Relaxed crystal structures

Zr18B (R-3m), relaxed in r2SCAN:
{"group": "R-3m", "cell": {"a": 9.785, "c": 15.698}, "sites": [["Zr", "18h", 0.1099, 0.8901, 0.4165], ["Zr", "18h", 0.11, 0.89, 0.7511], ["Zr", "18h", 0.1125, 0.8875, 0.0878], ["B", "3a", 0, 0, 0]]}

Zr18H (R-3m), relaxed in r2SCAN:
{"group": "R-3m", "cell": {"a": 9.741, "c": 15.497}, "sites": [["H", "3a", 0, 0, 0], ["Zr", "18h", 0.1105, 0.8895, 0.4165], ["Zr", "18h", 0.1107, 0.8893, 0.7511], ["Zr", "18h", 0.1132, 0.8868, 0.0828]]}

Zr6ON (R32), relaxed in PBEsol:
{"group": "R32", "cell": {"a": 5.595, "c": 31.095}, "sites": [["Zr", "9d", 0.3404, 0, 0], ["Zr", "9e", 0.3478, 0, 0.5], ["Zr", "18f", 0.0024, 0.6566, 0.9164], ["O", "6c", 0, 0, 0.3746], ["N", "6c", 0, 0, 0.2087]]}
